Relaxed structures: F-43m CdS(110) on P-3m1 Mg3Sb2(10-11)

6 cells of CdS(110) on 4 of Mg3Sb2(10-11), with [1-10] along [2-1-1-3]; the film is strained by +3.7% and −0.9% in the plane and −1.2% along its normal. The learned potential PET-MAD placed the film on the substrate, for up to three pairs of terminations. DFT then relaxed up to 6 Å on each side of the interface, with the rest of the substrate held and the rest of the film rigid, and the same atoms of each slab alone.

The interface (66 Cd, 84 Mg, 66 S and 56 Sb atoms), relaxed in r2SCAN+rVV10:
272
Lattice="2.2795 8.2143 0 -15.9567 8.2143 0 0 0 60.48" pbc="T T F"
Mg -0.003 1.534 7.621
Mg -11.401 9.749 7.621
Mg -6.842 9.749 7.621
Mg -2.283 9.749 7.621
Sb -2.283 3.074 7.99
Sb -13.68 11.288 7.99
Sb -9.121 11.288 7.99
Sb -4.562 11.288 7.99
Sb -11.401 7.112 8.632
Sb -6.842 7.112 8.632
Sb -2.282 7.113 8.632
Sb -13.68 15.327 8.632
Mg -9.119 5.121 8.675
Mg -4.56 5.121 8.675
Mg -0.001 5.121 8.675
Mg -11.398 13.335 8.675
Mg -13.681 8.589 9.47
Mg -9.122 8.589 9.47
Mg -4.563 8.589 9.47
Mg -0.004 8.589 9.47
Mg -2.277 3.335 10.821
Mg -13.675 11.549 10.821
Mg -9.116 11.549 10.821
Mg -4.557 11.549 10.821
Sb -9.12 4.881 11.548
Sb -4.561 4.881 11.548
Sb -0.001 4.881 11.548
Sb -11.399 13.095 11.548
Mg -11.394 6.996 11.755
Mg -6.835 6.996 11.755
Mg -2.276 6.996 11.755
Mg -13.673 15.21 11.755
Sb -13.677 9.008 12.253
Sb -9.118 9.008 12.253
Sb -4.559 9.008 12.253
Sb 0 9.008 12.253
Mg 0 2.308 12.924
Mg -11.398 10.523 12.924
Mg -6.839 10.523 12.924
Mg -2.28 10.523 12.924
Mg -9.118 5.255 14.311
Mg -4.559 5.255 14.311
Mg 0 5.255 14.311
Mg -11.398 13.469 14.311
Sb -11.398 6.769 14.982
Sb -6.839 6.769 14.982
Sb -2.28 6.769 14.982
Sb -13.677 14.983 14.982
Mg -13.677 8.838 15.349
Mg -9.118 8.838 15.349
Mg -4.559 8.838 15.349
Mg 0 8.838 15.349
Sb -4.559 2.692 15.716
Sb 0 2.692 15.716
Sb -11.398 10.906 15.716
Sb -6.839 10.906 15.716
Mg -6.839 4.206 16.386
Mg -2.28 4.206 16.386
Mg -13.677 12.42 16.386
Mg -9.118 12.42 16.386
Mg -11.398 7.153 17.773
Mg -6.839 7.153 17.773
Mg -2.28 7.153 17.773
Mg -13.677 15.367 17.773
Sb -13.677 8.667 18.444
Sb -9.118 8.667 18.444
Sb -4.559 8.667 18.444
Sb 0 8.667 18.444
Mg -4.559 2.521 18.811
Mg 0 2.521 18.811
Mg -11.398 10.735 18.811
Mg -6.839 10.735 18.811
Sb -6.839 4.589 19.178
Sb -2.28 4.589 19.178
Sb -13.677 12.804 19.178
Sb -9.118 12.804 19.178
Mg -9.118 6.104 19.849
Mg -4.559 6.104 19.849
Mg 0 6.104 19.849
Mg -11.398 14.318 19.849
Mg -13.677 9.05 21.235
Mg -9.118 9.05 21.235
Mg -4.559 9.05 21.235
Mg 0 9.05 21.235
Sb -4.559 2.35 21.906
Sb 0 2.35 21.906
Sb -11.398 10.565 21.906
Sb -6.839 10.565 21.906
Mg -6.839 4.419 22.273
Mg -2.28 4.419 22.273
Mg -13.677 12.633 22.273
Mg -9.118 12.633 22.273
Sb -9.118 6.487 22.64
Sb -4.559 6.487 22.64
Sb 0 6.487 22.64
Sb -11.398 14.702 22.64
Mg -11.398 8.002 23.311
Mg -6.839 8.002 23.311
Mg -2.28 8.002 23.311
Mg -13.677 16.216 23.311
Mg -4.559 2.734 24.697
Mg 0 2.734 24.697
Mg -11.398 10.948 24.697
Mg -6.839 10.948 24.697
Sb -6.878 4.281 25.266
Sb -2.26 4.237 25.452
Mg -9.191 6.285 25.548
Sb -13.645 12.408 25.541
Sb -9.162 12.417 25.558
Mg -11.461 14.549 25.572
Mg -4.493 6.288 25.743
Mg 0.053 6.292 25.941
Sb -6.832 8.336 26.006
Sb -2.212 8.437 26.043
Sb -11.417 8.207 26.097
Sb 0.01 0.179 26.15
Mg -4.549 9.929 26.63
Mg -9.156 9.736 26.678
Mg -2.26 1.729 26.916
Mg -13.624 9.785 26.887
Mg -6.896 4.699 28.045
Mg -2.282 4.8 28.238
Mg -13.575 12.883 28.35
Mg -9.193 12.699 28.386
Sb -4.599 6.317 28.69
Sb 0.023 6.254 28.945
Mg -6.61 8.265 28.86
Mg -2.324 8.271 28.931
Sb -9.171 5.825 29.37
Sb -4.36 10.329 29.363
Sb -9.05 9.7 29.459
Sb -11.404 14.11 29.62
Sb -13.545 10.146 29.676
Sb -2.408 2.322 29.817
Mg 1.934 8.352 29.783
Mg -11.454 7.766 29.929
Mg -6.825 11.306 29.942
Mg -4.807 4.076 30.252
Mg 0.056 3.759 30.367
Mg -11.077 11.438 30.64
Cd -9.834 5.083 32.14
Cd -12.834 14.008 32.113
S -10.787 7.429 32.345
S 2.158 8.178 32.263
Cd -8.809 9.041 32.367
S -3.533 9.146 32.421
Cd -14.206 9.924 32.446
Cd -3.706 2.316 32.465
S 1.055 4.2 32.516
S -9.486 11.504 32.548
S -4.715 4.828 32.557
Cd -3.21 6.757 32.802
S -7.129 8.229 34.139
S -6.089 12.338 34.119
Cd -5.135 9.916 34.206
Cd -6.415 5.733 34.276
Cd 0.657 8.302 34.294
Cd -0.54 4.31 34.441
S -11.701 13.857 34.422
S -2.348 2.536 34.539
S -1.326 6.708 34.473
Cd -12.069 7.285 34.512
S -12.762 9.732 34.493
Cd -10.9 11.473 34.624
S -4.86 5.523 36.339
Cd -8.499 8.506 36.316
Cd -7.378 12.632 36.328
Cd -4.036 3.087 36.388
S -10.456 6.846 36.42
Cd -2.903 7.225 36.429
S 2.025 8.197 36.439
S -3.726 9.645 36.361
Cd -13.178 14.009 36.449
S 0.92 4.092 36.497
Cd -14.332 9.885 36.458
S -9.288 10.934 36.483
S -2.534 2.754 38.449
S -1.394 6.861 38.449
S -7.093 8.23 38.449
S -12.792 9.599 38.449
S -5.953 12.337 38.449
S -11.652 13.706 38.449
Cd -0.597 4.438 38.45
Cd -6.296 5.807 38.45
Cd -11.995 7.176 38.45
Cd 0.542 8.545 38.45
Cd -5.157 9.914 38.45
Cd -10.855 11.283 38.45
Cd -4.017 3.069 40.498
S 0.885 4.123 40.496
S -4.814 5.492 40.496
S -10.512 6.861 40.496
Cd -2.877 7.176 40.498
S 2.025 8.23 40.496
Cd -8.576 8.545 40.498
S -3.674 9.599 40.496
Cd -14.275 9.914 40.498
S -9.373 10.968 40.496
Cd -7.436 12.652 40.498
Cd -13.135 14.021 40.498
S -2.534 2.754 42.544
Cd -0.597 4.438 42.546
Cd -6.296 5.807 42.546
S -1.394 6.861 42.544
Cd -11.995 7.176 42.546
S -7.093 8.23 42.544
Cd 0.542 8.545 42.546
S -12.792 9.599 42.544
Cd -5.157 9.914 42.546
Cd -10.855 11.283 42.546
S -5.953 12.337 42.544
S -11.652 13.706 42.544
Cd -4.017 3.069 44.593
S 0.885 4.123 44.592
S -4.814 5.492 44.592
S -10.512 6.861 44.592
Cd -2.877 7.176 44.593
S 2.025 8.23 44.592
Cd -8.576 8.545 44.593
S -3.674 9.599 44.592
Cd -14.275 9.914 44.593
S -9.373 10.968 44.592
Cd -7.436 12.652 44.593
Cd -13.135 14.021 44.593
S -2.534 2.754 46.639
Cd -0.597 4.438 46.641
Cd -6.296 5.807 46.641
S -1.394 6.861 46.639
Cd -11.995 7.176 46.641
S -7.093 8.23 46.639
Cd 0.542 8.545 46.641
S -12.792 9.599 46.639
Cd -5.157 9.914 46.641
Cd -10.855 11.283 46.641
S -5.953 12.337 46.639
S -11.652 13.706 46.639
Cd -4.061 3.06 48.631
Cd -2.921 7.167 48.631
Cd -8.62 8.536 48.631
Cd -14.319 9.905 48.631
Cd -7.481 12.643 48.631
Cd -13.179 14.012 48.631
S 0.846 4.117 48.711
S -4.853 5.486 48.711
S -10.551 6.856 48.711
S 1.986 8.225 48.711
S -3.713 9.594 48.711
S -9.412 10.963 48.711
S -2.562 2.735 50.681
S -1.422 6.842 50.681
S -7.121 8.211 50.681
S -12.82 9.58 50.681
S -5.981 12.318 50.681
S -11.68 13.687 50.681
Cd -0.637 4.424 50.825
Cd -6.336 5.793 50.825
Cd -12.035 7.162 50.825
Cd 0.502 8.531 50.825
Cd -5.197 9.9 50.825
Cd -10.895 11.269 50.825
Cd -4.461 3.114 52.268
Cd -3.321 7.221 52.268
Cd -9.02 8.59 52.268
Cd -14.719 9.959 52.268
Cd -7.88 12.697 52.268
Cd -13.579 14.066 52.268
S 0.759 4.096 52.884
S -4.939 5.465 52.884
S -10.638 6.834 52.884
S 1.899 8.203 52.884
S -3.8 9.572 52.884
S -9.498 10.941 52.884

The strained slab of F-43m CdS(110) alone (66 Cd and 66 S atoms), relaxed in r2SCAN+rVV10:
132
Lattice="2.2795 8.2143 0 -15.9567 8.2143 0 0 0 34.56" pbc="T T F"
S 0.78 4.118 6.94
S -4.92 5.486 6.942
S -10.618 6.855 6.941
S 1.919 8.225 6.94
S -3.78 9.593 6.94
S -9.479 10.963 6.94
Cd -4.439 3.136 7.55
Cd -3.299 7.243 7.55
Cd -8.998 8.612 7.55
Cd -14.696 9.981 7.55
Cd -7.858 12.719 7.549
Cd -13.557 14.089 7.55
Cd -0.615 4.442 9.005
Cd -6.314 5.811 9.006
Cd -12.014 7.18 9.005
Cd 0.524 8.549 9.006
Cd -5.175 9.918 9.005
Cd -10.873 11.288 9.005
S -2.544 2.753 9.142
S -1.405 6.861 9.142
S -7.104 8.229 9.142
S -12.802 9.599 9.142
S -5.964 12.337 9.142
S -11.664 13.706 9.142
S 0.863 4.118 11.114
S -4.836 5.487 11.115
S -10.535 6.856 11.114
S 2.003 8.226 11.115
S -3.697 9.595 11.114
S -9.395 10.963 11.115
Cd -4.044 3.059 11.194
Cd -2.904 7.167 11.194
Cd -8.603 8.535 11.194
Cd -14.302 9.905 11.193
Cd -7.463 12.642 11.193
Cd -13.162 14.012 11.194
S -2.519 2.741 13.185
Cd -0.583 4.425 13.187
Cd -6.281 5.794 13.187
S -1.379 6.848 13.185
Cd -11.98 7.163 13.187
S -7.078 8.217 13.185
Cd 0.557 8.532 13.187
S -12.777 9.586 13.185
Cd -5.142 9.901 13.187
Cd -10.841 11.27 13.187
S -5.939 12.324 13.185
S -11.637 13.693 13.185
Cd -4.002 3.056 15.234
S 0.9 4.11 15.232
S -4.799 5.479 15.232
S -10.498 6.848 15.232
Cd -2.862 7.163 15.234
S 2.04 8.217 15.232
Cd -8.561 8.532 15.234
S -3.659 9.586 15.232
Cd -14.26 9.901 15.234
S -9.358 10.955 15.232
Cd -7.421 12.639 15.234
Cd -13.12 14.008 15.234
S -2.519 2.741 17.28
Cd -0.583 4.425 17.282
Cd -6.281 5.794 17.282
S -1.379 6.848 17.28
Cd -11.98 7.163 17.282
S -7.078 8.217 17.28
Cd 0.557 8.532 17.282
S -12.777 9.586 17.28
Cd -5.142 9.901 17.282
Cd -10.841 11.27 17.282
S -5.939 12.324 17.28
S -11.637 13.693 17.28
Cd -4.002 3.056 19.329
S 0.9 4.11 19.328
S -4.799 5.479 19.328
S -10.498 6.848 19.328
Cd -2.862 7.163 19.329
S 2.04 8.217 19.328
Cd -8.561 8.532 19.329
S -3.659 9.586 19.328
Cd -14.26 9.901 19.329
S -9.358 10.955 19.328
Cd -7.421 12.639 19.329
Cd -13.12 14.008 19.329
S -2.519 2.741 21.375
Cd -0.583 4.425 21.377
Cd -6.281 5.794 21.377
S -1.379 6.848 21.375
Cd -11.98 7.163 21.377
S -7.078 8.217 21.375
Cd 0.557 8.532 21.377
S -12.777 9.586 21.375
Cd -5.142 9.901 21.377
Cd -10.841 11.27 21.377
S -5.939 12.324 21.375
S -11.637 13.693 21.375
Cd -4.046 3.047 23.367
S 0.861 4.104 23.447
S -4.838 5.474 23.447
S -10.537 6.843 23.447
Cd -2.907 7.154 23.367
S 2.001 8.212 23.447
Cd -8.605 8.523 23.367
S -3.698 9.581 23.447
Cd -14.304 9.892 23.367
S -9.397 10.95 23.447
Cd -7.466 12.63 23.367
Cd -13.165 13.999 23.367
S -2.547 2.722 25.417
S -1.407 6.829 25.417
S -7.106 8.198 25.417
S -12.805 9.567 25.417
S -5.966 12.305 25.417
S -11.665 13.675 25.417
Cd -0.623 4.411 25.561
Cd -6.321 5.78 25.561
Cd -12.02 7.149 25.561
Cd 0.517 8.518 25.561
Cd -5.182 9.887 25.561
Cd -10.88 11.257 25.561
Cd -4.446 3.101 27.004
Cd -3.306 7.208 27.004
Cd -9.005 8.577 27.004
Cd -14.704 9.946 27.004
Cd -7.865 12.684 27.004
Cd -13.564 14.053 27.004
S 0.774 4.083 27.62
S -4.925 5.452 27.62
S -10.623 6.821 27.62
S 1.914 8.19 27.62
S -3.785 9.559 27.62
S -9.484 10.928 27.62
